Relaxed structures: AlSb/GaSb on GaP0.1875Sb0.8125(001)

Each layer is strained to the substrate's lattice, and an alloy is one quasirandom cell.

Bulk AlSb, strained in its (001) plane (AlSb), relaxed in r2SCAN+rVV10:
{"group": "I-4m2", "cell": {"a": 4.231, "c": 6.341}, "sites": [["Al", "2a", 0, 0, 0], ["Sb", "2d", 0, 0.5, 0.75]]}

Bulk GaSb, strained in its (001) plane (GaSb), relaxed in r2SCAN+rVV10:
{"group": "I-4m2", "cell": {"a": 4.231, "c": 6.218}, "sites": [["Ga", "2a", 0, 0, 0], ["Sb", "2d", 0, 0.5, 0.75]]}

A superlattice of the two layers (6 Al, 6 Ga and 12 Sb atoms), relaxed in r2SCAN:
24
Lattice="4.2306 0 0 0 4.2306 0 0 0 37.6765" pbc="T T T"
Al 0 0 0.808
Sb 2.115 0 2.391
Al 2.115 2.115 3.974
Sb 0 2.115 5.556
Al 0 0 7.14
Sb 2.115 0 8.723
Al 2.115 2.115 10.307
Sb 0 2.115 11.891
Al 0 0 13.476
Sb 2.115 0 15.06
Al 2.115 2.115 16.645
Sb 0 2.115 18.227
Ga 0 0 19.788
Sb 2.115 0 21.343
Ga 2.115 2.115 22.898
Sb 0 2.115 24.456
Ga 0 0 26.012
Sb 2.115 0 27.568
Ga 2.115 2.115 29.124
Sb 0 2.115 30.679
Ga 0 0 32.235
Sb 2.115 0 33.79
Ga 2.115 2.115 35.345
Sb 0 2.115 36.905
